Relaxed structures from a DFT study of Zn on Al's site in AlN (P63mc)

They can include metastable forms and reference structures, such as a clean host or a free molecule. Learned potentials proposed many of the starting structures, and made any amorphous part.

A periodic cell (Al149N150Zn, charge +1, net moment 2 μB), relaxed in DD-r2SCAN (23.6% exact exchange):
300
Lattice="15.468 0 0 -7.734 13.3956 0 0 0 14.8518" pbc="T T T"
Al -0.009 1.792 0
Al 3.042 1.834 0.024
Al 9.31 1.784 0.006
Al 12.382 1.787 -0.001
Al -1.552 4.466 -0.001
Al 1.532 4.479 0
Al 4.609 4.507 0.007
Al 7.746 4.493 0.006
Al 10.827 4.465 -0.001
Al -3.096 7.14 -0.001
Al -0.005 7.142 -0.001
Al 3.085 7.156 -0.001
Al 9.284 7.151 -0.001
Al -4.641 9.813 0
Al -1.543 9.804 0
Al 1.552 9.811 -0.001
Al 7.734 9.827 -0.001
Al -3.079 12.435 0.024
Al -6.187 12.503 0.001
Al 0.019 12.455 0.007
Al 6.19 12.502 -0.001
N 0 1.788 1.889
N 3.088 1.794 1.895
N 9.288 1.785 1.892
N 12.377 1.787 1.89
N -1.549 4.465 1.89
N 1.544 4.467 1.891
N 4.629 4.478 1.895
N 7.736 4.473 1.892
N 10.824 4.464 1.89
N -3.095 7.143 1.89
N -0.003 7.143 1.89
N 3.088 7.148 1.891
N 6.186 7.147 1.891
N 9.282 7.147 1.89
N -4.639 9.823 1.889
N -1.547 9.821 1.891
N 1.547 9.818 1.891
N 4.64 9.824 1.89
N 7.736 9.826 1.89
N -6.182 12.506 1.891
N -3.09 12.495 1.895
N 0.005 12.487 1.895
N 3.095 12.501 1.891
N 6.19 12.504 1.89
N 6.188 1.787 2.038
Al 1.533 0.892 2.483
Al 4.585 0.862 2.494
Al 7.792 0.854 2.488
Al 10.841 0.889 2.478
Al 13.921 0.893 2.477
Al -0.005 3.575 2.477
Al 3.086 3.585 2.489
Al 6.182 3.643 2.488
Al 9.284 3.574 2.481
Al 12.374 3.573 2.476
Al -1.549 6.25 2.476
Al 1.543 6.255 2.477
Al 4.634 6.27 2.48
Al 7.737 6.266 2.478
Al 10.827 6.251 2.476
Al -3.094 8.926 2.477
Al 0.001 8.926 2.477
Al 3.095 8.932 2.478
Al 6.188 8.935 2.475
Al 9.28 8.932 2.477
Al -4.648 11.599 2.483
Al -1.54 11.597 2.489
Al 1.559 11.596 2.48
Al 4.644 11.609 2.475
Al 7.733 11.61 2.476
N 1.548 0.895 4.369
N 4.641 0.894 4.369
N 7.733 0.892 4.368
N 10.827 0.893 4.367
N 13.922 0.894 4.366
N -0.001 3.572 4.366
N 3.092 3.574 4.373
N 6.185 3.572 4.368
N 9.279 3.572 4.368
N 12.372 3.572 4.366
N -1.548 6.251 4.366
N 1.546 6.252 4.367
N 4.64 6.253 4.368
N 7.733 6.252 4.367
N 10.826 6.251 4.366
N -3.095 8.93 4.366
N 0 8.93 4.367
N 3.094 8.931 4.367
N 6.188 8.932 4.365
N 9.281 8.931 4.366
N -4.639 11.611 4.369
N -1.547 11.608 4.373
N 1.548 11.609 4.368
N 4.642 11.61 4.365
N 7.736 11.611 4.365
Al -0.003 1.788 4.954
Al 3.086 1.792 4.961
Al 6.189 1.787 4.961
Al 9.288 1.79 4.957
Al 12.376 1.787 4.953
Al -1.549 4.466 4.952
Al 1.54 4.469 4.954
Al 4.633 4.472 4.959
Al 7.74 4.47 4.957
Al 10.829 4.467 4.953
Al -3.095 7.143 4.952
Al -0.002 7.144 4.952
Al 3.091 7.147 4.953
Al 6.187 7.148 4.953
Al 9.282 7.146 4.953
Al -4.641 9.821 4.954
Al -1.547 9.817 4.954
Al 1.547 9.82 4.953
Al 4.641 9.824 4.951
Al 7.734 9.825 4.952
Al -6.189 12.502 4.954
Al -3.093 12.494 4.961
Al 0.002 12.494 4.959
Al 3.097 12.501 4.953
Al 6.188 12.503 4.952
N 0 1.787 6.842
N 3.095 1.786 6.848
N 6.187 1.787 6.847
N 9.279 1.785 6.844
N 12.373 1.786 6.842
N -1.549 4.465 6.842
N 1.545 4.466 6.842
N 4.641 4.466 6.845
N 7.732 4.465 6.844
N 10.825 4.464 6.842
N -3.095 7.144 6.842
N -0.002 7.144 6.841
N 3.092 7.145 6.842
N 6.187 7.145 6.842
N 9.28 7.144 6.842
N -4.641 9.824 6.842
N -1.548 9.822 6.842
N 1.546 9.823 6.842
N 4.64 9.824 6.841
N 7.734 9.824 6.841
N -6.187 12.503 6.843
N -3.093 12.505 6.848
N 0 12.504 6.845
N 3.094 12.503 6.842
N 6.188 12.503 6.841
Al 1.543 0.892 7.427
Al 4.64 0.894 7.434
Al 7.736 0.892 7.432
Al 10.829 0.891 7.427
Al 13.92 0.893 7.426
Al -0.003 3.573 7.427
Al 3.09 3.576 7.426
Al 6.187 3.575 7.432
Al 9.281 3.573 7.428
Al 12.373 3.572 7.427
Al -1.549 6.251 7.426
Al 1.545 6.253 7.426
Al 4.64 6.256 7.426
Al 7.733 6.254 7.427
Al 10.827 6.251 7.427
Al -3.095 8.928 7.427
Al 0 8.929 7.426
Al 3.094 8.931 7.425
Al 6.187 8.932 7.426
Al 9.279 8.93 7.426
Al -4.644 11.607 7.427
Al -1.546 11.605 7.426
Al 1.55 11.607 7.426
Al 4.642 11.609 7.426
Al 7.733 11.609 7.426
N 1.545 0.893 9.317
N 4.642 0.894 9.33
N 7.734 0.892 9.324
N 10.827 0.892 9.318
N 13.92 0.893 9.317
N -0.002 3.572 9.317
N 3.09 3.575 9.315
N 6.185 3.573 9.324
N 9.278 3.571 9.32
N 12.372 3.572 9.318
N 10.825 6.25 9.318
N -1.549 6.251 9.316
N 1.545 6.252 9.316
N 4.639 6.254 9.315
N 7.732 6.252 9.318
N -3.095 8.929 9.317
N -0.001 8.929 9.316
N 3.094 8.931 9.315
N 6.187 8.932 9.317
N 9.28 8.931 9.317
N -4.642 11.608 9.317
N -1.546 11.606 9.315
N 1.549 11.608 9.315
N 4.641 11.61 9.317
N 7.734 11.61 9.317
Al -0.004 1.788 9.899
Al 3.085 1.792 9.889
Al 6.193 1.79 9.899
Al 9.285 1.786 9.9
Al 12.374 1.786 9.9
Al -1.55 4.466 9.9
Al 1.541 4.469 9.899
Al 4.634 4.472 9.895
Al 7.735 4.47 9.9
Al 10.827 4.465 9.902
Al -3.095 7.142 9.9
Al -0.003 7.143 9.899
Al 3.091 7.147 9.898
Al 6.186 7.147 9.9
Al 9.28 7.145 9.9
Al -4.641 9.82 9.899
Al -1.547 9.818 9.899
Al 1.547 9.821 9.898
Al 4.64 9.824 9.9
Al 7.733 9.824 9.9
Al -6.189 12.502 9.899
Al -3.093 12.493 9.889
Al 0.002 12.494 9.895
Al 3.095 12.501 9.9
Al 6.187 12.502 9.9
N 0 1.787 11.792
N 3.089 1.793 11.785
N 6.194 1.791 11.811
N 9.282 1.784 11.794
N 12.375 1.786 11.791
N -1.551 4.465 11.792
N 1.541 4.467 11.791
N 4.629 4.473 11.785
N 7.733 4.468 11.794
N 10.823 4.463 11.794
N -3.097 7.142 11.792
N -0.004 7.143 11.79
N 3.089 7.147 11.789
N 6.185 7.146 11.792
N 9.28 7.146 11.791
N -4.64 9.823 11.792
N -1.548 9.818 11.791
N 1.546 9.819 11.789
N 4.64 9.824 11.791
N 7.735 9.825 11.792
N -6.184 12.505 11.793
N -3.09 12.496 11.785
N 0.001 12.49 11.785
N 3.094 12.501 11.792
N 6.189 12.503 11.792
Al 4.636 0.891 12.295
Al 1.542 0.894 12.367
Al 7.748 0.872 12.355
Al 10.833 0.889 12.374
Al 13.921 0.892 12.372
Al -0.005 3.574 12.373
Al 3.086 3.582 12.37
Al 6.176 3.595 12.355
Al 9.279 3.571 12.376
Al 12.372 3.571 12.375
Al -1.55 6.25 12.374
Al 1.543 6.255 12.373
Al 4.635 6.262 12.374
Al 7.733 6.259 12.374
Al 10.825 6.251 12.375
Al -3.095 8.926 12.373
Al 0.001 8.926 12.373
Al 3.094 8.931 12.373
Al 6.187 8.934 12.374
Al 9.28 8.931 12.372
Al -4.642 11.606 12.367
Al -1.543 11.599 12.37
Al 1.553 11.6 12.374
Al 4.643 11.609 12.374
Al 7.734 11.61 12.374
N 4.511 0.819 14.217
N 7.813 0.813 14.254
N 1.548 0.896 14.264
N 10.84 0.888 14.266
N 13.925 0.892 14.265
N -0.004 3.574 14.267
N 3.085 3.587 14.266
N 9.27 3.567 14.271
N 12.37 3.571 14.267
N 6.157 3.682 14.254
N 10.824 6.249 14.267
N -1.55 6.25 14.266
N 1.543 6.256 14.266
N 4.629 6.275 14.265
N 7.735 6.266 14.266
N -3.095 8.927 14.267
N 0.002 8.925 14.266
N 3.096 8.932 14.264
N 6.189 8.936 14.266
N 9.281 8.935 14.265
N -4.637 11.61 14.264
N -1.539 11.595 14.266
N 1.561 11.589 14.265
N 4.646 11.609 14.266
N 7.74 11.613 14.267
Zn 6.301 1.853 14.738
Al 4.642 9.825 14.85
Al 6.183 7.154 14.85
Al 3.1 12.495 14.85

A periodic cell (Al149N150Zn, net moment 1 μB), relaxed in DD-r2SCAN (23.6% exact exchange):
300
Lattice="15.468 0 0 -7.734 13.3956 0 0 0 14.8518" pbc="T T T"
Al -0.001 1.787 0
Al 3.094 1.79 0.002
Al 6.187 1.786 0.001
Al 9.28 1.786 0.001
Al 12.373 1.79 0.002
Al -1.548 4.466 -0.001
Al 1.546 4.466 -0.001
Al 4.639 4.465 -0.001
Al 7.733 4.465 0.001
Al 10.827 4.465 -0.001
Al -3.094 7.144 -0.001
Al -0.001 7.144 -0.001
Al 3.092 7.144 -0.001
Al 6.184 7.142 0.002
Al 9.283 7.142 0.002
Al -4.64 9.823 0
Al -1.547 9.823 -0.001
Al 1.545 9.823 -0.001
Al 4.639 9.823 0
Al 7.733 9.806 0.006
Al -6.172 12.512 0.006
Al -3.091 12.502 0.002
Al -0.001 12.502 -0.001
Al 3.089 12.502 0.002
Al 6.171 12.512 0.006
N -0.001 1.791 1.893
N 3.103 1.804 1.892
N 6.189 1.787 1.892
N 9.278 1.787 1.892
N 12.363 1.804 1.892
N -1.547 4.468 1.891
N 1.546 4.468 1.891
N 4.64 4.465 1.89
N 7.733 4.463 1.892
N 10.827 4.465 1.89
N -3.092 7.143 1.891
N -0.001 7.144 1.891
N 3.09 7.143 1.891
N 6.176 7.126 1.892
N 9.291 7.126 1.892
N 7.733 9.708 1.88
N -4.637 9.821 1.893
N -1.545 9.822 1.891
N 1.544 9.822 1.891
N 4.635 9.821 1.893
N -3.073 12.503 1.892
N -0.001 12.503 1.89
N 3.072 12.503 1.892
N -6.088 12.561 1.88
N 6.086 12.561 1.88
Zn 7.733 11.61 2.315
Al 1.557 0.908 2.472
Al 4.641 0.894 2.472
Al 7.733 0.893 2.474
Al 10.826 0.894 2.472
Al 13.91 0.908 2.472
Al -0.001 3.575 2.474
Al 3.095 3.579 2.475
Al 6.186 3.572 2.474
Al 9.28 3.572 2.474
Al 12.371 3.579 2.475
Al 4.635 6.246 2.475
Al 7.733 6.25 2.472
Al 10.832 6.246 2.475
Al -1.546 6.252 2.475
Al 1.545 6.252 2.475
Al -3.092 8.929 2.474
Al -0.001 8.929 2.475
Al 3.09 8.929 2.474
Al 6.179 8.914 2.472
Al 9.288 8.914 2.472
Al -4.623 11.611 2.472
Al -1.54 11.608 2.475
Al 1.539 11.608 2.475
Al 4.621 11.611 2.472
N 1.551 0.906 4.369
N 4.64 0.894 4.367
N 7.733 0.892 4.367
N 10.826 0.894 4.367
N 13.916 0.906 4.369
N -0.001 3.575 4.367
N 3.093 3.578 4.368
N 6.186 3.573 4.367
N 9.281 3.573 4.367
N 12.373 3.578 4.368
N 4.635 6.248 4.368
N 10.831 6.248 4.368
N -1.546 6.252 4.367
N 1.545 6.252 4.367
N 7.733 6.251 4.367
N -3.092 8.929 4.367
N -0.001 8.929 4.367
N 3.09 8.929 4.367
N 6.177 8.92 4.369
N 9.289 8.92 4.369
N -4.627 11.607 4.369
N -1.543 11.607 4.368
N 1.541 11.607 4.368
N 4.626 11.607 4.369
N 7.733 11.61 4.557
Al 6.188 1.787 4.949
Al 9.279 1.787 4.949
Al 7.733 4.464 4.949
Al -0.001 1.792 4.951
Al 3.1 1.796 4.95
Al 12.367 1.796 4.95
Al -1.547 4.468 4.951
Al 1.546 4.468 4.951
Al 4.64 4.465 4.952
Al 10.827 4.465 4.952
Al -3.092 7.144 4.951
Al -0.001 7.144 4.951
Al 3.091 7.144 4.951
Al 6.181 7.133 4.95
Al 9.286 7.133 4.95
Al -4.636 9.821 4.951
Al -1.546 9.822 4.951
Al 1.544 9.822 4.951
Al 4.635 9.821 4.951
Al 7.733 9.755 4.954
Al -6.129 12.537 4.954
Al -3.082 12.504 4.95
Al -0.001 12.503 4.952
Al 3.08 12.504 4.95
Al 6.127 12.537 4.954
N -0.001 1.787 6.843
N 3.094 1.787 6.842
N 6.187 1.786 6.841
N 9.28 1.786 6.841
N 12.373 1.787 6.842
N -1.548 4.466 6.842
N 1.546 4.466 6.842
N 4.64 4.465 6.843
N 7.733 4.465 6.841
N 10.826 4.465 6.843
N -3.094 7.144 6.842
N -0.001 7.144 6.842
N 3.093 7.144 6.842
N 6.186 7.143 6.842
N 9.28 7.143 6.842
N -4.64 9.823 6.843
N -1.547 9.823 6.842
N 1.546 9.823 6.842
N 4.639 9.823 6.843
N 7.733 9.82 6.841
N -6.185 12.504 6.841
N -3.093 12.503 6.842
N -0.001 12.503 6.843
N 3.091 12.503 6.842
N 6.184 12.504 6.841
Al 1.547 0.9 7.429
Al 4.641 0.894 7.426
Al 7.733 0.894 7.426
Al 10.825 0.894 7.426
Al 13.92 0.9 7.429
Al -0.001 3.575 7.426
Al 3.093 3.574 7.427
Al 6.187 3.572 7.426
Al 9.28 3.572 7.426
Al 12.373 3.574 7.427
Al 7.733 6.249 7.426
Al -1.547 6.252 7.427
Al 1.546 6.252 7.427
Al 4.639 6.25 7.427
Al 10.828 6.25 7.427
Al -3.092 8.929 7.426
Al -0.001 8.93 7.427
Al 3.091 8.929 7.426
Al 6.181 8.927 7.429
Al 9.286 8.927 7.429
Al -4.635 11.607 7.429
Al -1.546 11.609 7.427
Al 1.545 11.609 7.427
Al 4.634 11.607 7.429
Al 7.733 11.61 7.425
N 1.546 0.892 9.317
N 4.64 0.893 9.316
N 7.733 0.893 9.317
N 10.827 0.893 9.316
N 13.92 0.892 9.317
N -0.001 3.572 9.316
N 3.093 3.572 9.317
N 6.187 3.572 9.317
N 9.28 3.572 9.317
N 12.374 3.572 9.317
N -1.547 6.251 9.317
N 1.546 6.251 9.317
N 4.64 6.252 9.317
N 7.733 6.251 9.316
N 10.827 6.252 9.317
N -3.094 8.93 9.316
N -0.001 8.93 9.317
N 3.093 8.93 9.316
N 6.187 8.931 9.317
N 9.279 8.931 9.317
N -4.642 11.61 9.317
N -1.548 11.609 9.317
N 1.546 11.609 9.317
N 4.641 11.61 9.317
N 7.733 11.61 9.313
Al -0.001 1.787 9.902
Al 3.094 1.786 9.902
Al 6.187 1.786 9.902
Al 9.28 1.786 9.902
Al 12.372 1.786 9.902
Al -1.547 4.466 9.902
Al 1.546 4.466 9.902
Al 4.64 4.465 9.901
Al 7.733 4.465 9.902
Al 10.827 4.465 9.901
Al -3.094 7.144 9.902
Al -0.001 7.144 9.902
Al 3.093 7.144 9.902
Al 6.187 7.143 9.902
Al 9.28 7.143 9.902
Al -4.64 9.823 9.902
Al -1.547 9.823 9.902
Al 1.546 9.823 9.902
Al 4.639 9.823 9.902
Al 7.733 9.825 9.905
Al -6.189 12.502 9.905
Al -3.093 12.504 9.902
Al -0.001 12.503 9.901
Al 3.092 12.504 9.902
Al 6.188 12.502 9.905
N -0.001 1.787 11.79
N 3.094 1.786 11.791
N 6.186 1.786 11.792
N 9.28 1.786 11.792
N 12.373 1.786 11.791
N -1.547 4.465 11.792
N 1.546 4.465 11.792
N 4.64 4.465 11.791
N 7.733 4.465 11.792
N 10.827 4.465 11.791
N -3.094 7.144 11.792
N -0.001 7.144 11.792
N 3.093 7.144 11.792
N 6.187 7.144 11.791
N 9.28 7.144 11.791
N -4.64 9.823 11.79
N -1.547 9.823 11.792
N 1.546 9.823 11.792
N 4.639 9.823 11.79
N 7.733 9.826 11.796
N -6.19 12.502 11.796
N -3.094 12.503 11.791
N -0.001 12.503 11.791
N 3.092 12.503 11.791
N 6.188 12.502 11.796
Al 1.546 0.895 12.376
Al 4.64 0.893 12.378
Al 7.733 0.893 12.377
Al 10.827 0.893 12.378
Al 13.92 0.895 12.376
Al -0.001 3.573 12.377
Al 3.093 3.573 12.376
Al 6.186 3.572 12.377
Al 9.28 3.572 12.377
Al 12.374 3.573 12.376
Al -1.547 6.251 12.377
Al 1.546 6.251 12.377
Al 4.639 6.251 12.376
Al 7.733 6.252 12.378
Al 10.827 6.251 12.376
Al -3.094 8.93 12.377
Al -0.001 8.93 12.377
Al 3.093 8.93 12.377
Al 6.185 8.93 12.376
Al 9.282 8.93 12.376
Al -4.639 11.609 12.376
Al -1.547 11.61 12.376
Al 1.546 11.61 12.376
Al 4.638 11.609 12.376
Al 7.733 11.61 12.393
N 1.547 0.9 14.262
N 4.64 0.893 14.269
N 7.733 0.893 14.268
N 10.827 0.893 14.269
N 13.92 0.9 14.262
N -0.001 3.574 14.267
N 3.093 3.574 14.266
N 6.186 3.572 14.268
N 9.28 3.572 14.268
N 12.374 3.574 14.266
N -1.547 6.252 14.267
N 1.546 6.252 14.267
N 4.638 6.25 14.266
N 7.733 6.251 14.269
N 10.829 6.25 14.266
N -3.093 8.93 14.267
N -0.001 8.93 14.267
N 3.091 8.93 14.267
N 6.181 8.926 14.262
N 9.286 8.926 14.262
N -4.635 11.607 14.262
N -1.546 11.609 14.266
N 1.544 11.609 14.266
N 4.633 11.607 14.262
N 7.733 11.61 14.291

A periodic cell (Al149N150Zn, charge -1), relaxed in DD-r2SCAN (23.6% exact exchange):
300
Lattice="15.468 0 0 -7.734 13.3956 0 0 0 14.8518" pbc="T T T"
Al -0.005 1.784 0
Al 3.092 1.787 0.001
Al 6.19 1.784 0
Al -1.546 4.468 0.002
Al 1.546 4.465 0.001
Al 4.638 4.465 0.001
Al 7.73 4.468 0.002
Al -3.094 7.144 0
Al -0.002 7.141 0.002
Al 3.092 7.149 0
Al 6.187 7.141 0.002
Al 9.279 7.144 0
Al -4.642 9.825 0
Al -6.185 12.504 0.002
Al -3.098 12.504 0.002
Zn 3.092 12.503 0.018
N 0 1.787 1.893
N 3.092 1.787 1.893
N 6.185 1.787 1.893
N 9.277 1.791 1.896
N 12.375 1.791 1.896
N -1.546 4.467 1.894
N 1.546 4.465 1.893
N 4.638 4.465 1.893
N 7.73 4.467 1.894
N 10.826 4.467 1.892
N -3.095 7.144 1.892
N -0.002 7.141 1.894
N 3.092 7.143 1.893
N 6.186 7.141 1.894
N 9.279 7.144 1.892
N -4.642 9.824 1.892
N -1.549 9.823 1.892
N 1.543 9.819 1.896
N 4.642 9.819 1.896
N 7.734 9.823 1.892
N -6.186 12.504 1.894
N -3.098 12.504 1.894
N -0.007 12.503 1.896
N 6.191 12.503 1.896
N 3.092 12.503 2.041
Al 1.544 0.893 2.475
Al 4.64 0.893 2.475
Al 7.738 0.89 2.472
Al 10.826 0.889 2.483
Al 13.915 0.89 2.472
Al -0.002 3.571 2.475
Al 3.092 3.572 2.476
Al 6.186 3.571 2.475
Al 9.279 3.57 2.473
Al 12.373 3.57 2.473
Al -1.548 6.251 2.476
Al 1.546 6.252 2.475
Al 4.638 6.252 2.475
Al 7.732 6.251 2.476
Al 10.826 6.25 2.474
Al -3.094 8.931 2.474
Al 0.001 8.931 2.473
Al 3.092 8.936 2.472
Al 6.184 8.931 2.473
Al 9.278 8.931 2.474
Al -4.642 11.61 2.476
Al -1.547 11.611 2.473
Al 1.549 11.612 2.483
Al 4.635 11.612 2.483
Al 7.731 11.611 2.473
N 1.547 0.894 4.367
N 4.638 0.894 4.367
N 7.731 0.894 4.368
N 10.826 0.913 4.385
N 13.921 0.894 4.368
N 0 3.573 4.367
N 3.092 3.572 4.368
N 6.185 3.573 4.367
N 9.278 3.577 4.367
N 12.375 3.577 4.367
N -1.549 6.252 4.368
N 1.545 6.25 4.367
N 4.639 6.25 4.367
N 7.733 6.252 4.368
N 10.826 6.253 4.366
N -3.096 8.93 4.366
N -0.005 8.926 4.367
N 3.092 8.929 4.368
N 6.189 8.926 4.367
N 9.28 8.93 4.366
N -4.642 11.609 4.368
N -1.553 11.609 4.367
N 1.529 11.6 4.385
N 4.656 11.6 4.385
N 7.738 11.609 4.367
Al -0.002 1.786 4.949
Al 6.187 1.786 4.949
Al -1.548 4.466 4.95
Al 7.732 4.466 4.95
Al 10.826 4.466 4.949
Al -0.002 7.144 4.95
Al 3.092 7.145 4.949
Al 6.186 7.144 4.95
Al -1.548 9.824 4.949
Al 7.733 9.824 4.949
Al -6.188 12.503 4.95
Al -3.096 12.503 4.95
Al 3.092 12.503 4.918
Al 3.092 1.786 4.951
Al 9.279 1.79 4.952
Al 12.374 1.79 4.952
Al 1.545 4.465 4.951
Al 4.639 4.465 4.951
Al -3.095 7.145 4.95
Al 9.28 7.145 4.95
Al -4.642 9.823 4.95
Al 1.543 9.821 4.952
Al 4.642 9.821 4.952
Al -0.005 12.502 4.952
Al 6.189 12.502 4.952
N 0.001 1.788 6.84
N 3.092 1.787 6.842
N 6.183 1.788 6.84
N 9.276 1.79 6.843
N 12.377 1.79 6.843
N -1.547 4.466 6.841
N 1.546 4.465 6.842
N 4.639 4.465 6.842
N 7.731 4.466 6.841
N 10.826 4.467 6.84
N -3.095 7.145 6.842
N -0.002 7.143 6.841
N 3.092 7.141 6.84
N 6.186 7.143 6.841
N 9.28 7.145 6.842
N -4.642 9.823 6.842
N -1.55 9.823 6.84
N 1.544 9.819 6.843
N 4.64 9.819 6.843
N 7.734 9.823 6.84
N -6.187 12.503 6.841
N -3.096 12.503 6.841
N -0.006 12.504 6.843
N 3.092 12.503 6.826
N 6.191 12.504 6.843
Al 1.545 0.893 7.426
Al 4.639 0.893 7.426
Al 7.731 0.894 7.423
Al 10.826 0.89 7.415
Al 13.921 0.894 7.423
Al -0.001 3.572 7.426
Al 3.092 3.572 7.427
Al 6.186 3.572 7.426
Al 9.279 3.573 7.425
Al 12.373 3.573 7.425
Al -1.548 6.251 7.426
Al 1.546 6.252 7.426
Al 4.639 6.252 7.426
Al 7.732 6.251 7.426
Al 10.826 6.251 7.427
Al -3.095 8.931 7.427
Al -0.002 8.93 7.425
Al 3.092 8.929 7.423
Al 6.186 8.93 7.425
Al 9.279 8.931 7.427
Al -4.642 11.61 7.426
Al -1.549 11.609 7.425
Al 1.548 11.611 7.415
Al 4.636 11.611 7.415
Al 7.733 11.609 7.425
N 1.546 0.893 9.316
N 4.639 0.893 9.316
N 7.73 0.895 9.31
N 10.826 0.893 9.306
N 13.923 0.895 9.31
N -0.001 3.573 9.316
N 3.092 3.572 9.318
N 6.185 3.573 9.316
N 9.279 3.575 9.314
N 12.373 3.575 9.314
N -1.548 6.252 9.317
N 1.545 6.251 9.316
N 4.639 6.251 9.316
N 7.733 6.252 9.317
N 10.826 6.252 9.318
N -3.095 8.93 9.318
N -0.004 8.929 9.314
N 3.092 8.927 9.31
N 6.188 8.929 9.314
N 9.28 8.93 9.318
N -4.642 11.609 9.317
N -1.551 11.608 9.314
N 1.546 11.61 9.306
N 4.639 11.61 9.306
N 7.735 11.608 9.314
Al -0.003 1.785 9.903
Al 3.092 1.786 9.903
Al 6.187 1.785 9.903
Al 9.28 1.785 9.896
Al 12.372 1.785 9.896
Al -1.549 4.465 9.903
Al 1.545 4.466 9.903
Al 4.64 4.466 9.903
Al 7.734 4.465 9.903
Al 10.826 4.464 9.904
Al -3.095 7.144 9.903
Al -0.001 7.146 9.903
Al 3.092 7.146 9.903
Al 6.186 7.146 9.903
Al 9.279 7.144 9.903
Al -4.642 9.824 9.903
Al -1.547 9.825 9.904
Al 1.547 9.825 9.896
Al 4.638 9.825 9.896
Al 7.731 9.825 9.904
Al -6.19 12.502 9.902
Al -3.094 12.502 9.903
Al 0 12.503 9.896
Al 3.092 12.503 9.903
Al 6.184 12.503 9.896
N 0 1.787 11.792
N 3.092 1.787 11.793
N 6.184 1.787 11.792
N 9.273 1.79 11.777
N 12.379 1.79 11.777
N -1.547 4.466 11.791
N 1.546 4.465 11.793
N 4.639 4.465 11.793
N 7.731 4.466 11.791
N 10.826 4.465 11.794
N -3.095 7.145 11.794
N -0.002 7.143 11.791
N 3.092 7.142 11.792
N 6.186 7.143 11.791
N 9.279 7.145 11.794
N -4.642 9.824 11.794
N -1.548 9.824 11.793
N 1.546 9.816 11.777
N 4.639 9.816 11.777
N 7.732 9.824 11.793
N -6.187 12.503 11.791
N -3.096 12.503 11.791
N -0.008 12.507 11.777
N 3.092 12.503 11.786
N 6.192 12.507 11.777
Al 1.544 0.893 12.378
Al 4.64 0.893 12.378
Al 7.737 0.891 12.376
Al 10.826 0.897 12.388
Al 13.915 0.891 12.376
Al -0.002 3.572 12.378
Al 3.092 3.572 12.378
Al 6.187 3.572 12.378
Al 9.279 3.567 12.381
Al 12.374 3.567 12.381
Al 10.826 6.249 12.379
Al -1.547 6.251 12.379
Al 1.546 6.253 12.378
Al 4.639 6.253 12.378
Al 7.732 6.251 12.379
Al -3.093 8.932 12.379
Al 0.004 8.933 12.381
Al 3.092 8.936 12.376
Al 6.181 8.933 12.381
Al 9.278 8.932 12.379
Al -4.642 11.611 12.379
Al -1.544 11.613 12.381
Al 1.542 11.608 12.388
Al 4.642 11.608 12.388
Al 7.728 11.613 12.38
N 10.826 1.01 14.23
N 1.444 11.551 14.23
N 4.74 11.551 14.23
N 1.548 0.896 14.269
N 4.637 0.896 14.269
N 7.729 0.895 14.267
N 13.923 0.895 14.267
N 0.002 3.573 14.269
N 3.092 3.572 14.269
N 6.183 3.573 14.269
N 9.268 3.589 14.269
N 12.385 3.589 14.269
N 1.546 6.248 14.269
N 4.638 6.248 14.269
N -1.548 6.251 14.269
N 7.732 6.251 14.269
N 10.826 6.253 14.269
N -3.097 8.93 14.269
N -0.01 8.912 14.269
N 3.092 8.926 14.267
N 6.194 8.912 14.269
N 9.281 8.93 14.269
N -4.642 11.611 14.269
N -1.568 11.612 14.269
N 7.753 11.612 14.269
Al 9.288 1.789 14.848
Al 12.365 1.789 14.848
Al 10.826 4.461 14.849
Al -1.545 9.826 14.849
Al 1.539 9.829 14.848
Al 4.646 9.829 14.848
Al 7.729 9.826 14.849
Al 0 12.494 14.848
Al 6.184 12.494 14.848
